Relaxed point defects in PbCa3Sr4S8 (R-3m)

Each is one defect in a periodic cell, named by the atoms that it adds and removes. Nearby atoms may have rearranged, and its site needn't be the most stable one. Unless it was free, the lattice is the bulk crystal's, which may come from another functional.

Ca in place of one S atom (Ca13Pb4S31Sr16, charge +3, atomic moments summing to 0.2 μB), loosely relaxed in r2SCAN+rVV10:
64
Lattice="-8.3329 -4.811 6.7842 0 9.6219 6.7842 -8.3329 4.811 -6.7842" pbc="T T T"
Sr -12.505 2.404 -3.362
Sr -8.361 2.414 -3.353
Sr -4.194 2.407 -3.378
Sr -6.236 5.981 -3.351
Sr -8.336 9.621 -3.383
Sr -10.417 5.97 -3.333
S -10.385 8.471 -1.669
S -8.369 11.971 -1.669
S -14.559 1.242 -1.604
S -10.472 1.23 -1.603
S -6.208 1.246 -1.602
S -4.05 4.72 -1.557
S -12.525 4.763 -1.604
S -8.315 4.83 -1.563
S -6.359 8.478 -1.584
Ca -2.034 2.997 -0.024
Ca -14.558 3.589 0.048
Ca -10.422 3.61 0
Ca -6.256 3.588 0.01
Pb -12.405 7.225 0.024
Ca -8.45 7.232 0.036
Ca -6.326 10.913 0.035
Pb -8.296 14.339 0.023
Pb -4.701 7.523 0.165
S -12.515 2.41 1.648
S -4.146 2.396 1.624
S -8.292 2.485 1.647
S -8.36 9.634 1.626
S -16.646 2.437 1.708
S -14.605 5.978 1.703
S -10.399 5.983 1.671
S -6.359 6.048 1.656
S -4.259 9.697 1.654
Sr -10.382 1.177 3.171
Sr -6.228 1.189 3.39
Sr -12.469 4.808 3.431
Sr -8.352 4.827 3.406
Sr -4.146 4.827 3.368
Sr -14.551 8.437 3.45
Sr -10.442 8.434 3.429
Sr -2.094 8.384 3.363
Sr -6.329 8.46 3.477
S -6.157 3.729 5.025
S -2.146 10.675 5.022
S -4.163 7.211 5.123
S -10.284 3.542 5.228
S -12.512 7.184 5.218
S -8.354 7.152 5.181
S -8.432 0.051 5.339
Ca -10.528 1.257 6.543
Ca -7.794 2.664 6.758
Ca -10.407 6.025 6.792
Ca -2.108 6.022 6.806
Ca -6.204 6.078 6.791
Ca -4.201 9.544 6.792
Ca -12.509 9.619 6.782
Pb -8.343 9.623 6.773
S -8.321 4.793 8.407
S -4.18 4.866 8.431
S -10.469 8.337 8.43
S -6.217 8.396 8.449
S -2.14 8.396 8.431
S -14.553 8.414 8.455
Sr -8.315 7.198 10.173

Ca in place of one S atom (Ca13Pb4S31Sr16, charge +1, atomic moments summing to 0.4 μB), loosely relaxed in r2SCAN+rVV10:
64
Lattice="-8.3329 -4.811 6.7842 0 9.6219 6.7842 -8.3329 4.811 -6.7842" pbc="T T T"
Sr -12.489 2.394 -3.37
Sr -8.334 2.399 -3.364
Sr -6.225 5.997 -3.365
Sr -4.175 2.452 -3.341
Sr -10.405 5.975 -3.339
S -10.359 8.453 -1.661
S -8.339 11.951 -1.661
S -14.546 1.245 -1.614
S -10.459 1.22 -1.613
S -6.199 1.224 -1.611
S -12.522 4.749 -1.615
S -4.09 4.722 -1.568
S -8.305 4.808 -1.578
Ca -2.042 3.105 0.001
Ca -14.575 3.599 0.047
Ca -10.407 3.611 -0.001
Ca -6.248 3.58 0.029
Pb -12.4 7.225 0.012
Ca -8.341 7.248 0.01
Ca -10.416 10.818 0
Ca -6.286 10.803 0.013
Pb -8.295 14.333 0.013
Pb -4.932 7.664 0.348
S -4.157 2.339 1.628
S -12.497 2.396 1.607
S -10.37 5.982 1.65
S -8.361 9.631 1.631
S -16.643 2.381 1.662
S -8.319 2.45 1.651
S -6.403 5.851 1.749
Sr -10.405 1.192 3.245
Sr -4.118 4.829 3.337
Sr -8.329 -2.41 3.409
Sr -6.247 1.197 3.41
Sr -12.482 4.785 3.419
Sr -8.379 4.791 3.439
Sr -14.55 8.42 3.448
Sr -10.418 8.413 3.419
Sr -6.282 8.433 3.427
S -14.771 3.704 4.906
S -6.167 3.707 5.069
S -2.129 10.703 5.072
S -10.303 3.581 5.216
S -12.489 7.179 5.206
S -8.329 7.157 5.173
S -4.157 7.208 5.155
S -8.472 0.077 5.333
Ca -10.728 1.378 6.658
Ca -7.88 2.622 6.78
Ca -10.392 6.022 6.815
Ca -6.195 6.069 6.794
Ca -4.188 9.544 6.795
Ca -12.503 9.602 6.784
Pb -8.334 9.617 6.777
S -6.229 1.19 8.446
S -8.273 4.831 8.412
S -4.158 4.856 8.436
S -14.538 8.383 8.435
S -10.451 8.381 8.436
S -2.122 8.379 8.436
S -12.431 5.025 8.54
S -6.214 8.396 8.468
Sr -8.438 0.053 10.034
Sr -10.408 3.556 10.127

Ca in place of one S atom (Ca13Pb4S31Sr16, charge -1, atomic moments summing to 0.3 μB), loosely relaxed in r2SCAN+rVV10:
64
Lattice="-8.3329 -4.811 6.7842 0 9.6219 6.7842 -8.3329 4.811 -6.7842" pbc="T T T"
Sr -8.326 2.41 -3.354
Sr -10.394 6.005 -3.352
S -14.514 1.229 -1.613
S -10.459 1.223 -1.6
S -6.189 1.212 -1.638
S -12.494 4.74 -1.613
S -4.036 4.682 -1.59
S -8.302 4.818 -1.575
S -10.357 8.452 -1.641
S -8.343 11.952 -1.649
Ca -2.019 3.2 -0.004
Ca -14.556 3.592 0.047
Ca -10.384 3.611 0.021
Ca -6.214 3.573 0.024
Pb -12.412 7.224 0.013
Ca -8.34 7.287 0.036
Ca -6.309 10.777 0.028
Pb -8.289 14.348 0.011
Pb -5.223 7.776 0.327
S -4.157 2.303 1.618
S -16.616 2.369 1.649
S -12.466 2.382 1.617
S -8.31 2.418 1.643
S -14.538 5.989 1.648
S -10.367 5.978 1.667
S -8.446 9.685 1.665
S -6.386 5.748 1.759
Sr -10.37 1.169 3.309
Sr -12.476 -2.387 3.43
Sr -8.313 -2.418 3.413
Sr -6.23 1.188 3.411
Sr -12.475 4.763 3.444
Sr -8.359 4.772 3.436
Sr -4.129 4.793 3.352
Sr -14.565 8.401 3.434
Sr -10.419 8.407 3.429
Sr -6.27 8.415 3.351
Sr -12.48 12.015 3.404
Sr -14.525 1.204 3.457
S -14.84 3.773 4.788
S -6.184 3.672 5.108
S -4.164 7.213 5.147
S -2.108 10.709 5.109
S -10.261 3.566 5.191
S -12.491 7.183 5.206
S -8.319 7.154 5.152
S -8.412 0.042 5.301
Ca -10.984 1.539 6.802
Ca -7.959 2.557 6.793
Ca -10.368 5.989 6.808
Ca -2.099 6.021 6.78
Ca -6.2 6.057 6.782
Ca -12.489 9.588 6.807
Pb -8.306 9.604 6.774
Ca -4.179 9.555 6.785
S -8.229 4.859 8.41
S -4.162 4.85 8.444
S -10.417 8.384 8.425
S -2.114 8.393 8.44
S -12.346 5.033 8.513
S -14.526 8.382 8.453
S -6.201 8.391 8.464
Sr -8.519 0.094 9.958
Sr -10.38 3.562 10.104

Ca in place of one S atom (Ca13Pb4S31Sr16, charge -3, atomic moments summing to 0.2 μB), loosely relaxed in r2SCAN+rVV10:
64
Lattice="-8.3329 -4.811 6.7842 0 9.6219 6.7842 -8.3329 4.811 -6.7842" pbc="T T T"
Sr -8.3 2.394 -3.332
Sr -10.327 6.024 -3.343
Sr -6.151 5.986 -3.265
S -6.935 8.439 -2.304
S -8.344 11.949 -1.674
S -2.058 1.143 -1.607
S -14.493 1.218 -1.616
S -10.425 1.22 -1.59
S -6.169 1.175 -1.642
S -12.449 4.727 -1.612
S -10.391 8.434 -1.596
S -4.003 4.645 -1.547
S -8.289 4.763 -1.535
Pb -5.274 8.418 -0.352
Ca -12.453 -0.005 0.042
Ca -2.011 3.348 -0.009
Pb -12.426 7.19 0.042
Ca -8.218 7.275 -0.014
Ca -10.411 10.81 0.008
Ca -6.347 11.049 0.047
Ca -14.535 3.577 0.055
Ca -10.378 3.598 0.064
Ca -6.173 3.56 0.059
S -4.127 2.277 1.646
S -8.293 2.391 1.649
S -14.486 -1.193 1.736
S -12.444 2.378 1.66
S -10.347 5.946 1.705
S -8.426 9.691 1.676
S -6.188 5.758 1.752
Sr -6.166 8.363 3.191
Sr -12.438 -2.41 3.446
Sr -10.348 1.159 3.406
Sr -6.211 1.153 3.413
Sr -8.293 4.764 3.414
Sr -14.554 8.393 3.401
Sr -10.391 8.383 3.422
Sr -12.452 12 3.414
Sr -4.156 4.712 3.462
Sr -12.574 4.728 3.576
S -8.294 7.137 5.136
S -8.287 -0.059 5.222
S -10.149 3.473 5.212
S -6.203 3.596 5.17
S -4.151 7.184 5.185
S -12.478 7.308 5.197
Ca -8.1 2.442 6.76
Ca -10.463 5.886 6.79
Ca -6.218 6.008 6.783
Pb -16.632 9.607 6.799
Pb -8.283 9.57 6.774
Ca -4.153 9.558 6.793
Ca -11.583 1.732 7.053
S -8.304 -2.455 8.356
S -6.246 1.161 8.433
S -8.247 4.81 8.406
S -4.145 4.843 8.445
S -10.405 8.368 8.427
S -6.164 8.353 8.448
S -2.088 8.387 8.457
S -12.261 4.92 8.672
Sr -8.707 0.179 9.813
Sr -10.346 3.609 10.236
Sr -8.291 7.178 10.172

Pb in place of one S atom (Ca12Pb5S31Sr16, charge -2), loosely relaxed in r2SCAN+rVV10:
64
Lattice="-8.3329 -4.811 6.7842 0 9.6219 6.7842 -8.3329 4.811 -6.7842" pbc="T T T"
Sr -8.328 2.41 -3.399
Sr -6.241 6.038 -3.344
S -6.22 1.206 -1.662
S -4.204 4.683 -1.711
S -6.419 8.5 -1.683
S -14.519 1.214 -1.646
S -10.463 1.225 -1.648
S -2.134 1.23 -1.645
S -12.479 4.753 -1.648
S -8.36 4.8 -1.621
S -10.385 8.423 -1.595
S -8.31 11.995 -1.586
Ca -2.106 3.537 -0.061
Pb -16.639 -0.004 0.016
Ca -12.497 -0.004 0.007
Ca -10.419 3.604 0.006
Ca -6.235 3.616 -0.016
Pb -12.475 7.2 0.011
Ca -8.325 7.229 -0.019
Ca -6.256 10.799 -0.014
S -4.223 2.334 1.592
S -12.489 2.394 1.616
S -8.342 2.447 1.631
S -14.545 5.965 1.638
S -10.388 5.979 1.638
S -6.361 5.97 1.613
S -8.348 9.625 1.627
Sr -6.205 8.391 3.335
Sr -4.166 -2.404 3.388
Sr -6.248 1.196 3.384
Sr -2.082 1.257 3.363
Sr -16.659 4.813 3.4
Sr -12.513 4.777 3.447
Sr -8.326 4.821 3.369
Sr -4.232 4.792 3.414
Sr -10.417 8.404 3.389
Sr -10.42 1.202 3.458
S -8.27 -0.036 5.1
S -6.296 3.638 5.14
S -10.311 3.697 5.077
S -8.319 7.182 5.125
S -12.502 7.23 5.17
S -4.205 7.24 5.232
Ca -8.267 2.45 6.729
Ca -6.259 -1.196 6.787
Pb -12.386 2.346 6.826
Ca -10.408 5.985 6.777
Ca -6.247 6.028 6.783
Ca -2.085 6.015 6.751
Pb -8.331 9.618 6.779
Ca -4.181 9.615 6.781
S -8.283 -2.405 8.413
Pb -10.373 1.182 8.397
S -12.513 4.926 8.404
S -8.289 4.893 8.383
S -4.161 4.86 8.434
S -14.543 8.403 8.415
S -10.456 8.402 8.418
S -6.203 8.393 8.42
S -2.126 8.394 8.431
Sr -6.287 3.577 10.153
Sr -10.424 3.673 10.209
Sr -12.507 7.208 10.155
Sr -8.324 7.218 10.17

Pb in place of one S atom (Ca12Pb5S31Sr16, charge -1, atomic moments summing to 0.5 μB), loosely relaxed in r2SCAN+rVV10:
64
Lattice="-8.3329 -4.811 6.7842 0 9.6219 6.7842 -8.3329 4.811 -6.7842" pbc="T T T"
Sr -6.249 6.026 -3.361
Sr -8.293 9.605 -3.346
S -6.213 1.206 -1.662
S -2.139 1.214 -1.658
S -4.189 4.696 -1.7
S -6.396 8.487 -1.671
S -14.529 1.228 -1.639
S -10.463 1.225 -1.643
S -12.496 4.754 -1.639
S -8.355 4.799 -1.616
S -10.384 8.425 -1.605
S -8.314 11.992 -1.596
Ca -2.146 3.46 -0.052
Pb -16.638 -0.01 0.022
Ca -12.498 0.002 0.006
Ca -10.423 3.602 0.005
Ca -6.244 3.607 -0.015
Pb -12.472 7.201 0.019
Ca -8.325 7.22 -0.01
Ca -6.25 10.804 -0.007
S -4.231 2.317 1.599
S -12.499 2.402 1.617
S -8.34 2.45 1.633
S -10.387 5.983 1.633
S -6.32 5.974 1.614
S -8.339 9.621 1.621
Sr -6.214 8.396 3.341
Sr -8.323 -2.379 3.399
Sr -4.167 -2.404 3.393
Sr -10.422 1.204 3.426
Sr -6.269 1.182 3.397
Sr -2.086 1.231 3.376
Sr -4.231 4.749 3.408
Sr -12.509 4.79 3.431
Sr -8.328 4.828 3.359
Sr -10.415 8.41 3.388
Sr -8.332 12.026 3.386
S -10.319 3.677 5.091
S -6.286 3.65 5.126
S -8.316 7.179 5.125
S -8.333 0.001 5.183
S -12.498 7.23 5.173
S -4.162 7.215 5.168
Pb -12.445 2.379 6.743
Ca -8.226 2.53 6.739
Ca -6.266 -1.193 6.802
Ca -10.406 6.003 6.775
Ca -6.233 6.042 6.778
Ca -2.078 6.01 6.768
Pb -8.332 9.621 6.775
Ca -4.185 9.595 6.778
S -8.308 -2.392 8.42
Pb -10.368 1.177 8.367
S -6.24 1.17 8.427
S -12.496 4.889 8.403
S -8.281 4.909 8.389
S -4.161 4.866 8.429
S -14.545 8.399 8.414
S -10.456 8.4 8.419
S -6.204 8.392 8.423
S -2.129 8.389 8.426
Sr -12.513 7.205 10.144
Sr -6.27 3.594 10.165
Sr -10.388 3.695 10.2
